Relaxed structures: BeAg2TiS4

In BeAg2TiS4, every S atom was replaced by O or Se. Each began in the structure of BeAg2TiS4, and the atoms and the lattice relaxed within its symmetry.

BeAg2TiS4 (I-42m), relaxed in r2SCAN (our DFT code):
{"group": "I-42m", "cell": {"a": 5.267, "c": 11.661}, "sites": [["Ag", "4d", 0, 0.5, 0.25], ["Be", "2a", 0, 0, 0], ["S", "8i", 0.238, 0.238, 0.8971], ["Ti", "2b", 0, 0, 0.5]]}

BeAg2TiS4 (I-42m), relaxed in PBEsol+U (VASP):
{"group": "I-42m", "cell": {"a": 5.282, "c": 11.279}, "sites": [["Ag", "4d", 0, 0.5, 0.25], ["Be", "2a", 0, 0, 0], ["S", "8i", 0.2354, 0.2354, 0.8947], ["Ti", "2b", 0, 0, 0.5]]}

BeAg2TiS4 (I-42m), relaxed in r2SCAN+D3(BJ) (our DFT code):
{"group": "I-42m", "cell": {"a": 5.236, "c": 11.589}, "sites": [["Ag", "4d", 0, 0.5, 0.25], ["Be", "2a", 0, 0, 0], ["S", "8i", 0.2374, 0.2374, 0.8967], ["Ti", "2b", 0, 0, 0.5]]}

BeAg2TiO4 (I-42m), relaxed in PBEsol (our DFT code):
{"group": "I-42m", "cell": {"a": 4.182, "c": 10.818}, "sites": [["Ag", "4d", 0, 0.5, 0.25], ["Be", "2a", 0, 0, 0], ["O", "8i", 0.2324, 0.2324, 0.9148], ["Ti", "2b", 0, 0, 0.5]]}

BeAg2TiO4 (I-42m), relaxed in PBEsol+U (VASP):
{"group": "I-42m", "cell": {"a": 4.205, "c": 10.807}, "sites": [["Ag", "4d", 0, 0.5, 0.25], ["Be", "2a", 0, 0, 0], ["O", "8i", 0.2303, 0.2303, 0.914], ["Ti", "2b", 0, 0, 0.5]]}

BeAg2TiO4 (I-42m), relaxed in r2SCAN+D3(BJ) (our DFT code):
{"group": "I-42m", "cell": {"a": 4.164, "c": 10.939}, "sites": [["Ag", "4d", 0, 0.5, 0.25], ["Be", "2a", 0, 0, 0], ["O", "8i", 0.2322, 0.2322, 0.9152], ["Ti", "2b", 0, 0, 0.5]]}

BeAg2TiSe4 (I-42m), relaxed in PBEsol (our DFT code):
{"group": "I-42m", "cell": {"a": 5.556, "c": 11.719}, "sites": [["Ag", "4d", 0, 0.5, 0.25], ["Be", "2a", 0, 0, 0], ["Se", "8i", 0.2378, 0.2378, 0.8936], ["Ti", "2b", 0, 0, 0.5]]}

BeAg2TiSe4 (I-42m), relaxed in PBEsol+U (VASP):
{"group": "I-42m", "cell": {"a": 5.573, "c": 11.748}, "sites": [["Ag", "4d", 0, 0.5, 0.25], ["Be", "2a", 0, 0, 0], ["Se", "8i", 0.2362, 0.2362, 0.8927], ["Ti", "2b", 0, 0, 0.5]]}

BeAg2TiSe4 (I-42m), relaxed in r2SCAN+D3(BJ) (our DFT code):
{"group": "I-42m", "cell": {"a": 5.527, "c": 12.023}, "sites": [["Ag", "4d", 0, 0.5, 0.25], ["Be", "2a", 0, 0, 0], ["Se", "8i", 0.2381, 0.2381, 0.8946], ["Ti", "2b", 0, 0, 0.5]]}

BeAg2TiSe4 (I-42m), held on the lattice of BeAg2TiS4, relaxed in r2SCAN (our DFT code):
{"group": "I-42m", "cell": {"a": 5.267, "c": 11.661}, "sites": [["Ag", "4d", 0, 0.5, 0.25], ["Be", "2a", 0, 0, 0], ["Se", "8i", 0.2338, 0.2338, 0.8932], ["Ti", "2b", 0, 0, 0.5]]}

BeAg2TiSe4 (I-42m), held on the lattice of BeAg2TiS4, relaxed in PBEsol (our DFT code):
{"group": "I-42m", "cell": {"a": 5.266, "c": 11.257}, "sites": [["Ag", "4d", 0, 0.5, 0.25], ["Be", "2a", 0, 0, 0], ["Se", "8i", 0.2327, 0.2327, 0.8927], ["Ti", "2b", 0, 0, 0.5]]}

BeAg2TiSe4 (I-42m), held on the lattice of BeAg2TiS4, relaxed in PBEsol+U (VASP):
{"group": "I-42m", "cell": {"a": 5.282, "c": 11.279}, "sites": [["Ag", "4d", 0, 0.5, 0.25], ["Be", "2a", 0, 0, 0], ["Se", "8i", 0.2311, 0.2311, 0.8918], ["Ti", "2b", 0, 0, 0.5]]}

BeAg2TiSe4 (I-42m), held on the lattice of BeAg2TiS4, relaxed in r2SCAN+D3(BJ) (our DFT code):
{"group": "I-42m", "cell": {"a": 5.236, "c": 11.59}, "sites": [["Ag", "4d", 0, 0.5, 0.25], ["Be", "2a", 0, 0, 0], ["Se", "8i", 0.2332, 0.2332, 0.893], ["Ti", "2b", 0, 0, 0.5]]}
